Relaxed structures: Zn0.5625Cd0.4375S/Zn0.6875Mg0.3125S0.5625Se0.4375 on MgS0.6875Se0.3125(001)

Each layer is strained to the substrate's lattice, and an alloy is one quasirandom cell.

Bulk Zn0.5625Cd0.4375S, strained in its (001) plane (7 Cd, 16 S and 9 Zn atoms), relaxed in r2SCAN+rVV10:
32
Lattice="8.1133 0 0 0 8.1133 0 0 0 10.7188" pbc="T T T"
Zn 0.037 0.037 0.598
Zn 4.02 0.042 0.592
Zn 0.039 4.011 0.611
Cd 4.016 4.011 0.598
S 6.083 0.006 1.74
S 2.03 0.124 1.866
S 6.199 4.058 1.898
S 1.913 3.93 2.028
Zn 2.005 1.961 3.304
Cd 6.096 1.97 3.329
Cd 2.014 6.142 3.298
Cd 6.102 6.151 3.316
S 0.126 1.896 4.69
S 3.924 1.91 4.662
S 0.005 6.2 4.829
S 4.054 6.2 4.801
Zn 0.04 0.036 6.097
Zn 4.009 0.04 6.091
Cd 0.052 4.006 6.092
Cd 4.008 4.011 6.089
S 6.093 0.135 7.275
S 2.012 0.007 7.414
S 6.086 3.943 7.512
S 2.031 4.063 7.65
Zn 6.111 1.967 8.733
Cd 6.119 6.165 8.742
Zn 2.005 1.97 8.751
Zn 2.005 6.156 8.759
S 4.06 1.901 9.918
S 0.001 2.011 10.019
S 3.941 6.207 10.049
S 0.127 6.093 10.15

Bulk Zn0.6875Mg0.3125S0.5625Se0.4375, strained in its (001) plane (5 Mg, 9 S, 7 Se and 11 Zn atoms), relaxed in r2SCAN+rVV10:
32
Lattice="8.1133 0 0 0 8.1133 0 0 0 10.7351" pbc="T T T"
Zn 8.071 4.038 0.635
Zn 0.018 0.017 0.71
Zn 4.107 4.041 0.733
Zn 4.035 0.008 0.808
S 1.988 0.01 2.029
S 6.12 0.081 1.971
S 6.117 3.98 1.952
Se 2.001 4.054 2.006
Mg 6.159 6.08 3.216
Zn 2.003 1.981 3.348
Zn 6.111 2.041 3.285
Zn 1.944 6.142 3.3
S 4.076 2.001 4.55
S 8.096 2.075 4.612
S 0.035 6.043 4.635
Se 4.017 6.114 4.581
Zn 0.022 4.059 5.911
Mg 4.038 3.998 5.96
Mg 8.071 8.112 5.958
Mg 4.105 0.058 6.05
Se 1.947 4.046 7.436
Se 6.164 4.113 7.372
S 6.123 8.057 7.416
Se 1.993 0.004 7.476
Zn 1.939 2.032 8.839
Mg 6.178 1.969 8.761
Zn 1.943 6.075 8.843
Zn 6.168 6.141 8.775
Se 4.014 2.008 10.131
Se 4.076 6.098 10.127
S 0.042 2.007 10.177
S 8.091 6.104 10.16

A superlattice of the two layers (11 Cd, 6 Mg, 39 S, 9 Se and 31 Zn atoms), relaxed in r2SCAN:
96
Lattice="8.1133 0 0 0 8.1133 0 0 0 32.2185" pbc="T T T"
Zn 0.025 0.042 0.488
Zn 4.043 0.099 0.502
Zn 0.034 4.006 0.539
Cd 4.023 3.961 0.557
S 6.092 0.032 1.685
S 2.029 0.132 1.773
S 6.209 4.047 1.859
S 1.907 3.924 1.968
Cd 2.014 6.151 3.229
Zn 1.998 1.951 3.254
Cd 6.105 1.972 3.311
Cd 6.097 6.161 3.256
S 3.917 1.906 4.627
S 0.135 1.896 4.669
S 0.006 6.202 4.778
S 4.048 6.198 4.754
Zn 0.039 0.027 6.071
Zn 4.003 0.033 6.066
Cd 0.05 4.015 6.072
Cd 4.002 4.012 6.064
S 6.089 0.122 7.256
S 2.009 8.111 7.395
S 6.081 3.937 7.502
S 2.029 4.061 7.642
Zn 2.005 1.96 8.742
Zn 6.108 1.951 8.722
Cd 6.112 6.161 8.744
Zn 2.003 6.157 8.763
S 4.056 1.879 9.926
S 0.001 1.991 10.022
S 3.934 6.217 10.062
S 0.123 6.1 10.158
Zn 0.038 4.003 11.32
Cd 4.009 4.005 11.305
Zn 0.039 0.033 11.359
Zn 4.009 0.037 11.358
S 6.079 8.112 12.512
S 6.196 4.056 12.597
S 2.024 0.12 12.669
S 1.911 3.928 12.74
Zn 2.004 2.004 14.082
Cd 6.084 1.996 14.065
Cd 2.005 6.101 14.074
Cd 6.098 6.117 14.063
S 3.937 2.008 15.438
S 0.1 1.993 15.453
S 4.06 6.101 15.574
S 8.099 6.102 15.611
Zn 4.074 4.014 16.709
Zn 8.086 3.994 16.708
Zn 0.022 0.048 16.779
Zn 4.023 0.04 16.778
S 6.089 0.101 17.983
S 6.082 3.948 17.952
S 2.011 0.029 18.071
Se 2.02 4.04 18.064
Mg 6.151 6.07 19.197
Zn 6.09 2.036 19.326
Zn 1.966 6.154 19.34
Zn 2.016 1.977 19.412
S 4.079 2.003 20.623
S 8.086 2.073 20.648
S 0.023 6.05 20.641
Se 4.04 6.118 20.622
Zn 0.018 4.07 21.94
Mg 4.045 4.008 22.011
Mg 8.066 8.107 21.994
Mg 4.113 0.054 22.105
Se 6.168 4.112 23.418
Se 1.991 0.016 23.519
Se 1.947 4.057 23.469
S 6.129 8.071 23.471
Mg 6.177 1.978 24.828
Zn 6.17 6.144 24.819
Zn 1.942 2.051 24.889
Zn 1.945 6.082 24.886
S 0.044 2.029 26.237
Se 4.017 2.03 26.204
Se 4.079 6.099 26.173
S 8.093 6.101 26.203
Zn 0.02 0.017 27.475
Zn 8.075 4.056 27.453
Zn 4.04 0.005 27.59
Zn 4.123 4.068 27.554
S 6.134 0.05 28.751
S 6.129 3.999 28.796
Se 2.005 4.071 28.828
S 1.981 8.109 28.799
Zn 1.994 1.959 30.115
Zn 6.132 2.001 30.067
Mg 6.203 6.098 30.081
Zn 1.932 6.164 30.125
S 4.07 1.924 31.272
S 8.112 2.031 31.408
Se 4.012 6.18 31.387
S 0.069 6.08 31.533
